Relaxed surfaces of Ba3Cs2Au15Ag3 (R3m)

Miller indices refer to the conventional cell with roughly a = 5.7 Å, c = 60.2 Å. A slab's termination, or an adsorbate's site, needn't be the most stable one. Unless it was free, the lattice is the bulk crystal's, which may come from another functional.

A (0001) slab (3 Ag, 15 Au, 3 Ba and 2 Cs atoms), relaxed in r2SCAN+rVV10 with the first 15 atoms held:
23
Lattice="5.7073 0 0 -2.8536 4.9426 0 0 0 34.6742" pbc="T T F"
Au 0 0 12.643
Au 2.854 1.648 12.645
Ba 0 3.295 12.584
Au 1.426 0.824 14.938
Au 4.281 0.824 14.938
Au 2.854 3.295 14.938
Au 0 0 17.231
Au 2.854 1.648 17.229
Ba 0 3.295 17.216
Au 1.427 0.824 19.526
Au 4.28 0.824 19.526
Au 2.854 3.295 19.526
Ba 0 3.295 21.745
Au 0 0 21.854
Au 2.854 1.648 21.853
Cs 0 3.295 8.049
Au 1.428 0.824 10.338
Au 4.279 0.824 10.338
Au 2.854 3.294 10.338
Ag 1.427 0.824 24.131
Ag 4.28 0.824 24.131
Ag 2.854 3.295 24.131
Cs 0 3.295 26.566

A (10-14) slab (9 Ag, 45 Au, 9 Ba and 6 Cs atoms), relaxed in r2SCAN+rVV10 with the first 30 atoms held:
69
Lattice="5.7073 0 0 0 21.1008 0 0 0 30.8504" pbc="T T F"
Au 1.427 15.31 12.885
Au 4.28 15.31 12.885
Au 0 17.766 12.946
Ba 2.854 1.523 13.083
Au 0 6.443 13.199
Ag 1.426 8.867 13.27
Ag 4.281 8.867 13.27
Au 0 20.46 13.794
Ba 2.854 18.223 14.529
Au 0 2.05 14.644
Au 1.427 4.49 14.709
Au 4.281 4.49 14.709
Au 2.854 6.958 14.764
Cs 0 11.871 14.883
Au 0 16.082 15.234
Ag 2.854 9.639 15.618
Cs 2.854 14.05 15.902
Au 1.427 0.131 16.142
Au 4.28 0.131 16.142
Au 0 18.796 16.075
Au 2.854 2.566 16.208
Ba 0 7.37 16.363
Au 2.854 5.262 17.057
Au 1.426 16.854 17.581
Au 4.281 16.854 17.581
Au 2.854 19.309 17.641
Ba 0 3.067 17.778
Au 2.854 7.987 17.895
Ag 1.427 10.41 17.965
Ag 4.28 10.41 17.965
Au 2.854 16.435 8.301
Au 1.341 14.065 8.43
Au 4.366 14.065 8.43
Cs 2.854 10.699 8.563
Au 2.854 18.963 9.142
Ba 0 16.962 9.64
Au 2.854 0.547 9.942
Au 0 5.433 10.124
Au 1.501 2.972 10.155
Au 4.206 2.972 10.155
Au 2.854 14.565 10.66
Ag 0 8.076 10.945
Cs 0 12.353 11.222
Au 0 0.961 11.349
Ba 2.854 5.849 11.496
Au 2.854 17.304 11.49
Au 1.438 19.716 11.477
Au 4.27 19.716 11.477
Au 0 3.67 12.394
Au 2.854 0.896 18.489
Au 2.854 3.562 19.328
Ba 0 19.888 19.305
Au 1.437 5.988 19.445
Au 4.27 5.988 19.445
Au 0 8.409 19.395
Cs 2.854 13.717 19.685
Au 2.854 17.732 19.909
Ag 0 11.086 20.25
Au 1.39 1.614 20.817
Au 4.317 1.614 20.817
Au 2.854 20.283 20.885
Au 0 3.997 21.058
Ba 2.854 8.811 21.126
Cs 0 16.471 21.766
Au 0 6.626 21.862
Ba 2.854 4.488 22.447
Au 0 9.246 22.51
Ag 1.482 11.642 22.516
Ag 4.225 11.642 22.516

A (01-15) slab (9 Ag, 45 Au, 9 Ba and 6 Cs atoms), relaxed in r2SCAN+rVV10 with the first 27 atoms held:
69
Lattice="5.7073 0 0 2.8536 21.672 0 0 0 29.856" pbc="T T F"
Ba 2.854 17.895 12.523
Au 2.854 1.139 12.762
Ag 1.426 3.561 12.866
Ag 4.281 3.561 12.866
Au 5.707 20.031 13.401
Cs 5.707 7.667 13.663
Au 2.854 12.413 13.832
Au 4.28 14.848 13.943
Au 7.134 14.848 13.943
Au 5.707 17.281 14.052
Ba 5.707 0.412 14.244
Au 2.854 9.646 14.477
Ag 2.854 2.621 15.153
Ba 5.707 11.731 15.333
Au 2.854 16.656 15.576
Au 4.281 19.092 15.687
Au 7.134 19.092 15.687
Au 5.707 21.557 15.809
Cs 5.707 4.795 16.046
Au 2.854 13.909 16.228
Au 1.427 8.707 16.762
Au 4.28 8.707 16.762
Au 2.854 11.162 16.881
Ba 5.707 16.016 17.094
Au 2.854 20.932 17.333
Ag 1.427 1.682 17.438
Ag 4.28 1.682 17.438
Au 5.707 2.69 8.275
Ag 1.49 5.018 8.392
Ag 4.217 5.018 8.393
Cs 2.847 10.139 8.404
Au 5.707 0.072 8.856
Au 5.708 14.272 9.225
Ba 2.853 1.839 9.409
Au 4.21 16.647 9.457
Au 7.204 16.647 9.456
Au 2.854 19.056 9.464
Au 5.702 11.69 9.99
Ag 5.707 4.383 10.634
Ba 2.853 13.76 10.704
Au 5.707 18.586 10.786
Cs 2.853 6.872 11.225
Au 4.261 20.897 11.173
Au 7.154 20.897 11.173
Au 5.707 1.674 11.322
Au 5.707 15.835 11.675
Au 1.448 10.578 12.142
Au 4.257 10.578 12.143
Au 5.707 13.03 12.413
Au 2.854 18.136 17.95
Cs 2.854 5.715 18.285
Au 5.707 10.612 18.351
Au 4.269 12.985 18.566
Au 7.146 12.985 18.565
Au 2.854 15.399 18.621
Au 5.707 7.82 18.965
Ba 5.707 20.195 18.977
Ag 5.709 0.695 19.686
Ba 2.853 9.887 19.988
Au 4.327 17.229 20.19
Au 7.088 17.229 20.191
Au 5.707 14.828 20.336
Au 2.854 19.699 20.377
Au 5.709 12.147 20.92
Au 1.5 7.115 21.175
Au 4.206 7.117 21.176
Cs 2.858 3.081 21.265
Au 5.706 9.522 21.43
Ba 2.853 14.155 21.658

A (01-12) slab (9 Ag, 45 Au, 9 Ba and 6 Cs atoms), relaxed in r2SCAN+rVV10 with the first 30 atoms held:
69
Lattice="5.7073 0 0 0 20.3143 0 0 0 30.887" pbc="T T F"
Ag 2.854 5.201 12.562
Au 1.427 11.493 12.761
Au 4.28 11.493 12.761
Cs 0 7.521 12.943
Au 2.854 18.435 13.067
Au 1.426 16.041 13.509
Au 4.281 16.041 13.509
Au 2.854 2.684 13.817
Au 0 13.643 13.949
Au 1.427 0.254 14.253
Au 4.28 0.254 14.253
Au 0 18.17 14.693
Cs 2.854 8.981 14.852
Ag 1.427 4.801 15
Ag 4.28 4.801 15
Au 0 11.092 15.2
Au 0 2.417 15.443
Ba 2.854 13.317 15.565
Au 0 15.64 15.947
Ba 2.854 17.888 16.317
Au 0 20.168 16.691
Ba 2.854 2.043 17.051
Au 0 13.11 17.201
Ag 0 4.4 17.439
Au 1.426 10.692 17.638
Au 4.281 10.692 17.638
Cs 2.854 6.719 17.82
Au 0 17.634 17.944
Au 1.427 15.239 18.386
Au 4.28 15.239 18.386
Au 0 19.103 8.369
Au 1.362 16.727 8.729
Au 4.346 16.727 8.729
Au 0 3.381 9.097
Au 2.854 14.381 9.059
Au 1.383 0.984 9.346
Au 4.325 0.984 9.346
Cs 0 9.873 9.408
Au 2.854 18.973 9.536
Ag 1.395 5.495 10.205
Ag 4.313 5.495 10.205
Au 2.854 3.158 10.294
Au 2.854 12.043 10.386
Ba 0 14.188 10.577
Au 2.854 16.503 11.081
Ba 0 18.696 11.406
Au 2.854 0.642 11.769
Ba 0 2.827 12.128
Au 2.854 13.936 12.415
Au 0 1.842 18.73
Au 2.854 12.878 18.752
Au 1.425 19.726 19.179
Au 4.283 19.726 19.179
Cs 0 8.093 19.748
Au 2.854 17.346 19.712
Ag 1.407 4.006 19.841
Ag 4.301 4.006 19.841
Au 2.854 10.286 19.974
Au 2.854 1.634 20.371
Ba 0 12.544 20.524
Au 2.854 14.877 20.902
Ba 0 17.087 21.327
Au 2.854 19.412 21.674
Ba 0 1.249 21.995
Au 2.854 12.464 22.037
Ag 2.854 3.83 22.174
Au 1.354 10.068 22.283
Au 4.353 10.068 22.283
Cs 0 6.505 23.329

A (11-29) slab (12 Ag, 60 Au, 12 Ba and 8 Cs atoms), relaxed in r2SCAN+rVV10 with the first 32 atoms held:
92
Lattice="9.8853 0 0 -1.6475 21.7969 0 0 0 26.7051" pbc="T T F"
Au 0.824 21.1 11.629
Au 5.766 21.1 11.63
Au 3.294 10.961 11.954
Au 0 18.428 12.04
Ba 3.295 18.415 12.034
Au 6.59 18.427 12.039
Ag 4.942 4.1 12.127
Au 0.824 15.76 12.451
Au 5.766 15.759 12.452
Ba 8.238 13.034 12.839
Au 1.648 13.09 12.863
Au 4.943 13.089 12.863
Au 8.238 20.539 12.942
Cs 0 6.262 13.05
Au 0.824 10.401 13.265
Au 5.767 10.4 13.266
Ag 2.472 3.54 13.439
Ag 7.414 3.54 13.439
Cs 3.295 7.872 13.738
Ba 4.943 0.783 13.813
Au 3.295 15.199 13.764
Au 1.648 0.883 13.856
Au 8.238 0.882 13.855
Au 0.824 19.979 14.254
Au 5.766 19.979 14.254
Au 8.237 9.84 14.578
Au 1.648 17.306 14.664
Au 4.943 17.307 14.664
Ba 8.238 17.294 14.659
Ag 0 2.98 14.751
Au 0.824 14.638 15.076
Au 5.766 14.639 15.076
Cs 2.628 10.065 8.198
Ag 7.396 5.441 8.303
Ag 2.417 5.589 8.34
Ba 4.942 2.769 8.407
Au 8.386 2.82 8.512
Au 1.529 2.879 8.537
Au 3.285 17.46 8.936
Au 2.397 0.376 9.003
Au 7.464 0.362 9.003
Ba 8.227 19.503 9.197
Au 1.566 19.549 9.323
Au 5.001 19.541 9.317
Ag -0.02 4.977 9.54
Au 8.219 12.137 9.713
Au 0.816 16.902 9.801
Au 5.749 16.892 9.813
Au -0.026 14.283 10.122
Au 6.571 14.249 10.169
Ba 3.289 14.317 10.168
Cs 4.962 7.42 10.334
Au 3.292 21.544 10.319
Cs 8.521 8.89 10.638
Au 5.726 11.561 10.668
Au 0.856 11.668 10.668
Ag 2.439 4.52 10.829
Ag 7.443 4.521 10.844
Au 8.229 16.378 11.045
Ba -0.002 1.791 11.153
Au 3.379 1.948 11.222
Au 6.496 1.947 11.224
Cs 5.763 5.698 15.544
Au -0.054 11.999 15.465
Ba 3.306 11.967 15.508
Au 6.68 12.024 15.465
Au 3.29 19.346 15.668
Au 5.718 9.405 15.788
Ag 2.534 2.398 15.978
Ag 7.449 2.365 16.038
Au 0.75 9.272 15.976
Au 8.238 14.172 16.388
Au 1.704 21.541 16.523
Au 4.898 21.525 16.528
Ba 8.245 21.407 16.571
Au 8.251 7.988 16.834
Au 0.812 18.84 16.881
Au 5.758 18.833 16.886
Ag 4.972 1.913 17.099
Au 3.278 9.001 17.095
Au 0.038 16.178 17.404
Au 6.521 16.16 17.405
Cs 1.388 5.931 17.468
Ba 3.283 16.179 17.484
Au 5.657 13.538 17.678
Au 0.867 13.561 17.691
Au 8.224 18.274 17.752
Au 1.707 11.058 18.08
Au 5.824 8.256 18.24
Ba 8.198 10.921 18.168
Au 4.864 11.036 18.227
Cs 6.898 4.92 19.227

A (20-25) slab (15 Ag, 75 Au, 15 Ba and 10 Cs atoms), relaxed in r2SCAN+rVV10 with the first 56 atoms held:
115
Lattice="5.7073 0 0 -2.8536 40.9282 0 0 0 30.5469" pbc="T T F"
Au 0 0.656 12.45
Ba 0 16.403 12.578
Ag 0 7.75 12.675
Ag -1.427 28.214 12.674
Ag 1.427 28.214 12.674
Au 2.854 14.195 13.033
Au -1.426 34.659 13.031
Au 1.426 34.659 13.031
Ba 2.854 5.41 13.155
Au 2.854 21.285 13.257
Au 2.854 37.091 13.373
Cs 0 12.099 13.462
Au 0 3.237 13.602
Au -1.427 23.701 13.601
Au 1.427 23.701 13.601
Au 0 26.147 13.94
Ba 2.854 0.974 14.066
Au 2.854 16.794 14.18
Au 1.426 19.207 14.525
Au 4.281 19.207 14.525
Au 2.854 39.671 14.525
Cs 2.854 31.014 14.622
Au 0 5.848 14.747
Au 0 21.618 14.87
Ba 0 37.364 14.999
Ag 1.426 8.247 15.095
Ag 4.281 8.247 15.095
Ag 0 28.712 15.095
Au 1.427 14.692 15.452
Au 4.28 14.692 15.452
Au 2.854 35.156 15.453
Ba 2.854 26.372 15.576
Au 0 1.318 15.678
Au 0 17.125 15.794
Cs 0 33.061 15.883
Au 1.427 3.734 16.022
Au 4.281 3.734 16.022
Au 0 24.198 16.022
Au 2.854 6.18 16.361
Ba 2.854 21.935 16.487
Au 2.854 37.756 16.6
Au 0 19.704 16.945
Au -1.426 40.168 16.946
Au 1.426 40.168 16.946
Cs 0 11.047 17.043
Au 0 26.809 17.168
Au 2.854 1.651 17.291
Ba 2.854 17.398 17.42
Ag 2.854 8.745 17.516
Ag -1.426 29.209 17.515
Ag 1.426 29.209 17.515
Au 0 15.19 17.874
Au -1.427 35.654 17.873
Au 1.427 35.654 17.873
Ba 0 6.405 17.996
Au 0 22.28 18.098
Cs 0 30.613 8.311
Au -1.514 33.964 8.468
Au 1.514 33.964 8.468
Au 0 36.333 8.603
Au 0 38.742 9.728
Ba 2.854 36.705 9.992
Ag 2.854 27.962 10.312
Au 1.348 13.95 10.736
Au 4.359 13.95 10.736
Ba 0 25.446 10.667
Au 0 34.199 10.736
Au 2.854 0.377 10.824
Cs 2.854 10.481 10.781
Au 2.854 16.343 10.988
Cs 2.854 31.936 11.042
Au 2.854 23.216 11.133
Au 1.499 2.742 11.327
Au 4.208 2.742 11.327
Ba 0 20.963 11.536
Au 0 5.22 11.598
Au 0 36.821 11.879
Au 2.854 18.787 12.05
Au -1.424 39.219 12.127
Au 1.424 39.219 12.127
Au 2.854 25.832 12.271
Au 0 38.107 18.119
Au 2.854 4.21 18.476
Au -1.428 24.652 18.479
Au 1.428 24.652 18.479
Au 2.854 27.054 18.704
Ba 0 1.941 18.947
Au 0 17.684 18.998
Au 1.47 20.128 19.306
Au 4.237 20.128 19.306
Cs 2.854 13.479 19.395
Au 0 40.675 19.37
Au 2.854 6.749 19.9
Ag 1.397 9.089 19.859
Ag 4.31 9.089 19.859
Au 2.854 22.46 19.861
Ag 2.854 29.598 19.871
Ba 2.854 38.321 19.922
Cs 0 32.679 20.068
Au 0 36.368 20.249
Ba 0 27.24 20.462
Au 2.854 2.258 20.797
Au 1.381 4.591 20.879
Au 4.326 4.591 20.879
Au 0 7.002 21.021
Au 2.854 24.936 20.993
Ba 0 22.792 21.307
Au 1.369 0.049 21.73
Au 4.338 0.049 21.73
Au 0 38.626 21.704
Au 2.854 27.461 21.9
Au 0 2.445 21.98
Ag -1.368 29.813 22.19
Ag 1.368 29.813 22.19
Cs 2.854 38.722 24.149

A (02-21) slab (15 Ag, 75 Au, 15 Ba and 10 Cs atoms), relaxed in r2SCAN+rVV10 with the first 37 atoms held:
115
Lattice="5.7073 0 0 -2.8536 40.1244 0 0 0 28.2812" pbc="T T F"
Ag 0 6.687 11.955
Ag -1.426 26.75 11.954
Ag 1.426 26.75 11.954
Cs 2.854 9.036 12.051
Au 2.854 15.235 12.305
Au 2.854 19.819 12.494
Au 2.854 24.438 12.684
Au 2.854 35.265 13.128
Au 2.854 39.846 13.317
Au 0 4.341 13.507
Cs 0 10.718 13.769
Au 2.854 12.855 13.857
Ba 0 15.108 13.949
Au -1.427 32.918 13.856
Au 1.427 32.918 13.856
Au 2.854 17.46 14.045
Au -1.426 37.522 14.046
Au 1.426 37.522 14.046
Ba 0 19.736 14.139
Au 1.427 1.982 14.234
Au 4.281 1.982 14.234
Au 2.854 22.045 14.234
Ba 0 24.262 14.325
Ag 1.426 6.586 14.423
Ag 4.281 6.586 14.423
Ag 2.854 26.648 14.424
Cs 0 28.997 14.52
Au 0 35.196 14.775
Au 0 39.779 14.963
Au 2.854 4.274 15.153
Au 2.854 15.101 15.598
Au 2.854 19.682 15.786
Au 2.854 24.302 15.976
Cs 2.854 30.679 16.238
Au 1.427 12.754 16.325
Au 4.28 12.754 16.325
Au 0 32.816 16.326
Cs 2.857 30.078 8.104
Au 0.001 35.492 8.349
Cs 2.854 10.801 8.402
Au 0 40.071 8.547
Au 2.855 4.526 8.744
Au 0 13.164 8.924
Ba 2.853 15.333 8.94
Au -0.001 17.703 9.006
Ba 2.854 19.971 9.092
Au -1.382 37.764 9.095
Au 1.383 37.764 9.095
Au 0 22.304 9.193
Au -1.361 33.19 9.168
Au 1.363 33.19 9.168
Au 1.465 2.194 9.303
Au 4.243 2.194 9.303
Ba 2.854 24.539 9.326
Au 2.854 35.485 9.505
Ag 1.459 6.759 9.577
Ag 4.249 6.76 9.577
Ag 0.001 27.032 9.589
Au 2.854 40.012 9.695
Au 0 4.454 9.993
Au -0.001 15.328 10.685
Au 0 19.908 10.831
Au 0 24.536 10.991
Cs 0.003 30.603 11.225
Au 1.425 12.951 11.401
Au 4.283 12.951 11.402
Au 1.442 17.578 11.506
Au 4.265 17.579 11.507
Au 2.855 32.941 11.472
Ba 0 35.282 11.453
Au 2.854 37.627 11.53
Ba 0 39.897 11.622
Au 0.001 2.061 11.733
Au -1.444 22.162 11.685
Au 1.444 22.161 11.686
Ba 2.854 4.29 11.828
Ba 2.854 35.118 16.465
Au 1.435 17.354 16.576
Au 4.272 17.354 16.576
Au 0 37.431 16.562
Au 2.854 1.877 16.733
Ba 2.854 39.722 16.657
Ba 0 4.134 16.821
Au -1.443 21.944 16.782
Au 1.443 21.943 16.782
Ag 2.853 6.484 16.868
Ag -1.449 26.567 16.86
Ag 1.449 26.567 16.859
Cs -0.003 9.163 17.121
Au 0 15.019 17.26
Au -0.001 19.624 17.462
Au 0.001 24.267 17.654
Au 0 35.156 18.396
Au 0.001 39.689 18.575
Au 2.853 4.141 18.688
Au -1.484 32.838 18.655
Au 1.484 32.839 18.655
Au -0.001 12.587 18.795
Ba 2.853 14.826 18.925
Au -1.468 37.402 19.005
Au 1.468 37.401 19.005
Au -0.001 17.256 19.068
Au 1.387 1.834 19.164
Au 4.321 1.835 19.164
Ag 1.392 6.422 19.231
Ag 4.315 6.421 19.231
Ba 2.853 19.521 19.182
Ag 0.001 26.644 19.194
Au 0 21.889 19.275
Ba 2.855 24.088 19.319
Au 2.854 35.087 19.573
Au 2.853 39.657 19.735
Au 0.001 4.125 19.907
Cs 2.85 10.335 19.953
Cs 2.854 29.514 20.052

A (02-27) slab (15 Ag, 75 Au, 15 Ba and 10 Cs atoms), relaxed in r2SCAN+rVV10 with the first 43 atoms held:
115
Lattice="5.7073 0 0 2.8536 41.7165 0 0 0 28.0972" pbc="T T F"
Au 5.707 13.939 12.007
Au 5.707 2.614 12.178
Au 1.426 11.487 12.159
Au 4.281 11.487 12.159
Au 5.707 32.345 12.16
Au 1.427 0.15 12.327
Au 4.281 0.15 12.327
Au 5.707 21.008 12.327
Au 5.707 39.432 12.484
Ba 2.854 34.511 12.782
Ba 2.854 23.141 12.94
Au 5.707 18.345 13.275
Au 1.427 15.915 13.433
Au 4.28 15.915 13.433
Au 5.707 36.774 13.433
Ag 1.426 4.578 13.6
Ag 4.281 4.578 13.6
Au 2.854 13.483 13.59
Ag 5.707 25.436 13.601
Au 2.854 2.159 13.762
Cs 5.707 8.747 13.943
Ba 2.854 38.963 14.063
Cs 2.854 27.695 14.25
Au 5.707 34.114 14.382
Au 2.854 10.803 14.535
Au 4.281 31.662 14.534
Au 7.133 31.662 14.534
Au 5.707 22.789 14.553
Au 1.427 20.325 14.702
Au 4.281 20.325 14.702
Au 5.707 41.183 14.702
Au 2.854 17.891 14.859
Ba 5.707 12.97 15.157
Ba 5.707 1.599 15.315
Au 5.707 38.52 15.65
Au 2.854 15.232 15.808
Au 4.28 36.09 15.808
Au 7.134 36.09 15.808
Ag 2.854 3.894 15.976
Ag 4.281 24.753 15.975
Ag 7.134 24.753 15.975
Au 2.854 33.658 15.965
Au 2.854 22.334 16.137
Ba 5.707 24.574 8.319
Cs 5.707 30.226 8.296
Cs 2.854 10.528 8.501
Au 2.854 19.664 8.708
Au 2.854 38.189 8.686
Au 5.707 14.847 8.819
Au 1.489 17.247 8.774
Au 4.218 17.247 8.774
Ag 1.482 5.72 8.957
Ag 4.225 5.72 8.957
Ag 2.854 26.877 8.989
Au 5.707 3.363 9.065
Ba 5.707 40.041 9.084
Au 2.854 35.518 9.631
Au 5.707 12.319 9.809
Au 5.707 19.387 9.841
Au 2.854 24.176 9.793
Au 5.707 0.798 9.853
Au 4.256 21.756 9.889
Au 7.158 21.756 9.889
Au 4.206 33.098 9.986
Au 7.208 33.098 9.986
Ba 2.854 14.495 10.303
Ba 2.854 2.879 10.467
Au 2.854 39.96 10.809
Au 5.707 35.178 10.982
Au 5.707 16.683 11.068
Au 4.243 37.505 11.108
Au 7.171 37.505 11.108
Ag 5.707 5.255 11.272
Ag 4.296 26.133 11.254
Ag 7.118 26.133 11.254
Au 5.707 23.684 11.408
Cs 2.854 30.084 11.428
Cs 2.854 7.746 11.656
Ba 2.854 18.804 11.659
Cs 5.707 28.834 16.331
Ba 5.707 17.422 16.474
Au 2.854 12.58 16.727
Cs 5.707 6.368 16.803
Au 2.854 30.946 16.806
Au 1.446 10.066 16.892
Au 4.261 10.066 16.892
Au 2.854 19.556 17.048
Au 4.251 40.452 17.025
Au 7.164 40.452 17.025
Au 2.854 1.124 17.083
Au 2.854 37.985 17.335
Ba 5.707 33.182 17.643
Ba 5.707 21.754 17.848
Ag 1.385 3.15 18.215
Ag 4.323 3.15 18.215
Au 1.404 14.469 18.242
Au 4.303 14.469 18.242
Au 5.707 12.088 18.315
Au 2.854 16.831 18.284
Ag 2.854 24.02 18.314
Au 2.854 35.414 18.276
Au 5.707 0.754 18.456
Ba 5.707 37.866 19.041
Au 4.355 30.477 19.078
Au 7.059 30.477 19.078
Au 2.854 32.874 19.101
Au 5.707 9.38 19.239
Au 2.854 21.43 19.237
Au 1.362 18.971 19.316
Au 4.346 18.971 19.316
Au 5.707 16.549 19.427
Au 2.854 39.763 19.438
Cs 5.707 26.607 19.637
Ba 2.854 11.404 19.739
Cs 2.854 6.857 19.797

A (10-11) slab (9 Ag, 45 Au, 9 Ba and 6 Cs atoms), relaxed in r2SCAN+rVV10 with the first 29 atoms held:
69
Lattice="5.7073 0 0 -2.8536 20.1129 0 0 0 30.969" pbc="T T F"
Ag 2.854 7.683 12.55
Ba 0 5.302 12.745
Au 2.854 3.091 12.927
Ba 0 0.788 13.116
Au 0 18.631 13.302
Ba 2.854 16.284 13.496
Au 0 14.038 13.681
Cs 2.854 11.906 13.855
Au 2.854 5.545 14.378
Au 2.854 0.936 14.757
Ag 1.427 7.885 15.012
Ag 4.28 7.885 15.012
Au 0 16.48 15.132
Au 1.427 3.293 15.39
Au 4.28 3.293 15.39
Au -1.427 18.833 15.766
Au 1.427 18.833 15.766
Au 0 5.681 16.02
Au -1.426 14.24 16.143
Au 1.426 14.24 16.143
Au 0 1.073 16.399
Au 2.854 16.614 16.775
Cs 2.854 10.43 17.283
Ag 0 8.088 17.476
Ba 2.854 5.707 17.671
Au 0 3.496 17.853
Ba 2.854 1.193 18.042
Au 2.854 19.036 18.228
Ba 0 16.689 18.422
Ba 2.854 0.341 8.223
Au 2.854 18.299 8.27
Cs 0 11.345 8.444
Ba 0 15.893 8.508
Au 2.854 13.694 8.767
Au 0 5.082 9.636
Au 0 0.544 9.833
Ag 1.399 7.402 10.178
Ag 4.308 7.402 10.178
Au 2.854 16.099 10.184
Au 1.424 2.825 10.376
Au 4.283 2.825 10.376
Au -1.411 18.421 10.775
Au 1.411 18.421 10.775
Au 2.854 5.17 10.9
Au -1.429 13.846 11.238
Au 1.429 13.846 11.238
Au 2.854 0.661 11.477
Au 0 16.22 11.834
Cs 0 10.112 12.211
Au 2.854 14.385 18.539
Cs 0 12.195 18.844
Au 0 5.965 19.388
Au 0 1.389 19.889
Ag 1.409 8.306 19.903
Ag 4.299 8.306 19.903
Au 1.452 3.725 20.26
Au 4.255 3.725 20.26
Au 2.854 17.018 20.309
Au -1.382 19.324 20.677
Au 1.382 19.324 20.677
Au -1.375 14.738 20.849
Au 1.375 14.738 20.849
Au 2.854 6.148 20.986
Au 2.854 1.519 21.256
Au 0 17.078 21.497
Ag 2.854 8.66 22.219
Ba 0 5.717 22.728
Cs 0 11.615 22.738
Au 2.854 3.969 22.766

A (11-20) slab (12 Ag, 60 Au, 12 Ba and 8 Cs atoms), relaxed in r2SCAN+rVV10 with the first 38 atoms held:
92
Lattice="9.8853 0 0 3.2951 20.0453 0 0 0 27.7958" pbc="T T F"
Au 4.943 2.289 12.471
Ba 9.885 4.508 12.471
Au 3.295 4.616 12.471
Au 6.59 4.616 12.471
Ag 4.942 6.896 12.471
Cs 9.885 9.247 12.471
Cs 3.295 10.998 12.471
Au 8.237 13.137 12.471
Ba 3.295 15.391 12.471
Au 6.59 15.453 12.471
Au 9.885 15.451 12.471
Au 8.238 17.746 12.471
Ba 3.295 20.024 12.471
Au 6.59 20.037 12.471
Au 9.885 20.038 12.471
Au 2.471 2.289 13.898
Au 7.414 2.289 13.898
Ag 2.472 6.896 13.898
Ag 7.414 6.896 13.898
Au 5.767 13.137 13.897
Au 10.709 13.137 13.899
Au 5.766 17.746 13.898
Au 10.709 17.746 13.898
Au 9.885 2.289 15.325
Ba 4.943 4.508 15.325
Au 1.648 4.616 15.325
Au 8.238 4.616 15.325
Ag 9.885 6.896 15.325
Cs 4.943 9.247 15.325
Cs 8.238 10.998 15.325
Au 3.294 13.137 15.325
Ba 8.238 15.391 15.325
Au 4.943 15.451 15.325
Au 11.533 15.453 15.325
Au 3.295 17.746 15.325
Au 4.943 20.038 15.325
Ba 8.238 20.024 15.325
Au 11.533 20.037 15.325
Au 7.055 2.282 8.34
Au 6.176 17.75 8.338
Ag 7.539 7.065 8.445
Au 6.071 13.127 8.46
Cs 9.095 11.045 8.702
Cs 4.74 9.787 8.94
Ba 8.25 20.024 9.41
Ba 4.989 4.523 9.512
Au 8.36 4.579 9.507
Ba 8.185 15.431 9.505
Au 4.819 15.493 9.492
Au 8.323 0.001 9.658
Au 9.935 2.27 9.739
Au 11.559 15.48 9.703
Au 3.246 17.756 9.716
Au 4.862 20.017 9.665
Au 1.623 4.566 9.758
Ag 9.97 6.843 9.751
Au 3.295 13.232 9.896
Au 2.636 2.239 10.876
Au 10.564 17.778 10.885
Au 7.442 2.318 11.066
Ag 2.485 6.894 11.083
Ag 7.39 6.869 11.099
Au 5.788 13.12 11.142
Au 10.701 13.175 11.076
Au 5.732 17.716 11.062
Au 2.5 2.318 16.729
Ag 2.447 6.869 16.697
Ag 7.428 6.894 16.712
Au 10.731 13.12 16.654
Au 5.759 13.175 16.72
Au 10.675 17.716 16.734
Au 7.579 2.239 16.919
Au 5.621 17.778 16.911
Au 8.237 13.232 17.899
Au 6.566 4.566 18.038
Ag 5.027 6.843 18.045
Au 3.38 0.001 18.138
Au 4.992 2.27 18.057
Au 6.616 15.48 18.093
Au 8.188 17.756 18.08
Au 9.804 20.017 18.131
Ba 9.932 4.523 18.284
Au 3.417 4.579 18.288
Ba 3.243 15.431 18.29
Au 9.762 15.493 18.304
Ba 3.307 20.024 18.386
Cs 9.683 9.787 18.856
Cs 4.152 11.045 19.094
Au 11.014 13.127 19.336
Ag 2.597 7.065 19.35
Au 2.112 2.282 19.456
Au 11.119 17.75 19.458

A (10-17) slab (9 Ag, 45 Au, 9 Ba and 6 Cs atoms), relaxed in r2SCAN+rVV10 with the first 25 atoms held:
69
Lattice="5.7073 0 0 -2.8536 23.1262 0 0 0 29.0155" pbc="T T F"
Ba 0 4.911 12.257
Cs 0 17.749 12.474
Au 0 10.574 12.8
Au 2.854 0.126 13.109
Ag 0 13.372 13.092
Au 1.427 8.146 13.247
Au 4.28 8.146 13.247
Au 2.854 2.936 13.393
Au -1.427 20.835 13.549
Au 1.427 20.835 13.549
Au 2.854 5.744 13.679
Ba 2.854 11.302 14.283
Ba 0 0.896 14.567
Au 0 6.567 15.106
Ag -1.426 14.604 15.233
Ag 1.426 14.604 15.233
Au 0 9.379 15.389
Au 1.426 4.169 15.535
Au 4.281 4.169 15.535
Au 0 12.217 15.657
Au 0 22.068 15.692
Au 2.854 1.771 15.965
Cs 0 17.874 16.204
Ba 2.854 7.376 16.541
Cs 2.854 20.214 16.758
Cs 2.854 18.994 6.131
Au 2.854 8.08 8.567
Au 2.854 21.081 8.745
Ag 2.854 10.779 8.928
Au 0 0.579 9.106
Au 1.356 5.711 9.084
Au 4.351 5.711 9.084
Au -1.345 18.774 9.316
Au 1.345 18.774 9.316
Au 0 3.323 9.366
Ba 0 8.778 9.847
Ba 0 21.857 10.032
Cs 2.854 15.462 10.256
Au 2.854 3.995 10.669
Ag -1.425 12.115 10.976
Ag 1.425 12.115 10.976
Au 2.854 6.837 11.152
Au 1.415 1.735 11.272
Au 4.292 1.735 11.272
Au 2.854 19.707 11.445
Au 2.854 9.737 11.451
Au 2.854 22.504 11.757
Au 2.854 12.966 17.047
Au 0 2.59 17.291
Ag 2.854 15.747 17.358
Au 1.417 10.615 17.584
Au 4.29 10.615 17.584
Au 0 5.424 17.665
Au 1.437 0.182 17.844
Au 4.271 0.182 17.844
Au 0 8.218 17.949
Ba 0 13.725 18.658
Ba 2.854 3.378 19.05
Ag -1.382 16.839 19.455
Ag 1.382 16.839 19.455
Au 2.854 9.023 19.552
Au 1.471 6.642 19.786
Au 4.237 6.642 19.786
Au 2.854 11.76 19.83
Au 0 1.654 19.852
Au 2.854 14.468 19.951
Au 0 4.308 20.318
Cs 2.854 21.409 20.727
Ba 0 9.755 20.827
